Relaxed structures from a DFT study of the aqueous cleavage of the Al-O bond of Al(OH)F(H2O)-OAl(OH)2(H2O) (a cluster model of Al2O3) by acid hydrolysis with H3O⁺; 3 further explicit waters, hydrolysis

They can include metastable forms and fragments. Learned potentials proposed many of the starting structures.

The reactants' complex (2 Al, 1 F, 16 H and 10 O atoms, charge +1, singlet), relaxed in B3LYP-D4 in a continuum of water:
29
pbc="F F F"
O 0.421 2.408 -1.903
Al -0.687 1.206 -1.268
O -1.523 1.883 0.132
O -1.75 0.403 -2.406
O 0.241 -0.174 -0.552
Al 0.509 -0.948 1.146
O -0.831 -2.255 0.703
O -0.751 0.272 1.934
F 0.801 -1.719 2.682
O 2.362 2.408 -0.012
O 1.825 -2.142 0.227
O 1.966 0.27 1.424
O -2.657 -1.773 -1.092
H 0.751 2.308 -2.806
H -1.404 2.822 0.332
H -2.397 -0.966 -1.618
H -2.384 0.922 -2.919
H -1.56 -2.056 0.025
H -1.141 0.981 1.305
H -1.486 -0.122 2.429
H 1.717 2.452 -0.77
H 0.762 -0.658 -1.212
H 3.242 2.395 -0.42
H 1.614 -3.09 0.2
H 2.75 -2.072 0.517
H 2.23 0.475 2.334
H 2.109 1.099 0.856
H -1.218 -2.778 1.422
H -3.511 -1.553 -0.691

The products' complex (2 Al, 1 F, 16 H and 10 O atoms, charge +1, singlet), relaxed in B3LYP-D4 in a continuum of water:
29
pbc="F F F"
O 4.13 -0.594 0.521
Al 2.401 -0.386 0.478
O 1.52 -0.78 1.953
O 1.944 1.302 0.037
O 1.729 -1.395 -0.829
Al -1.155 0.41 -1.64
O -0.89 -1.178 -0.727
O -2.794 0.67 -0.715
F -1.961 0.605 -3.134
O -2.58 1.078 1.819
O -0.294 1.75 -0.771
O 0.489 0.054 -2.605
O -1.076 -1.17 1.864
H 4.626 -0.241 1.272
H 1.784 -0.328 2.767
H -1.316 -1.976 2.345
H 2.582 1.807 -0.488
H -1.13 -1.221 0.255
H -3.475 1.217 -1.137
H -2.794 0.871 0.286
H -3.393 1 2.343
H 2.155 -2.238 -1.039
H -2.055 0.261 2.013
H -0.783 2.239 -0.092
H 0.776 1.564 -0.388
H 1.151 -0.514 -2.104
H 0.417 -0.29 -3.509
H 0.073 -1.469 -0.753
H -0.082 -1.045 1.976

The products' complex (2 Al, 1 F, 16 H and 10 O atoms, charge +1, singlet), relaxed in B3LYP-D4 in a continuum of water:
29
pbc="F F F"
O 4.143 -0.536 0.528
Al 2.413 -0.426 0.489
O 1.528 -0.801 1.957
O 1.949 1.298 0.043
O 1.741 -1.385 -0.841
Al -1.16 0.438 -1.638
O -0.887 -1.162 -0.734
O -2.824 0.647 -0.707
F -1.993 0.541 -3.13
O -2.582 1.097 1.831
O -0.325 1.786 -0.83
O 0.482 0.065 -2.634
O -1.084 -1.161 1.864
H 4.615 -0.305 1.339
H 1.805 -0.372 2.779
H -1.334 -1.968 2.339
H 2.592 1.832 -0.451
H -1.127 -1.207 0.247
H -3.509 1.188 -1.132
H -2.815 0.869 0.284
H -3.387 1.022 2.366
H 2.156 -2.23 -1.067
H -2.058 0.279 2.02
H -0.831 2.278 -0.168
H 0.975 1.53 -0.326
H 1.15 -0.487 -2.13
H 0.383 -0.327 -3.516
H 0.074 -1.451 -0.762
H -0.091 -1.051 1.981
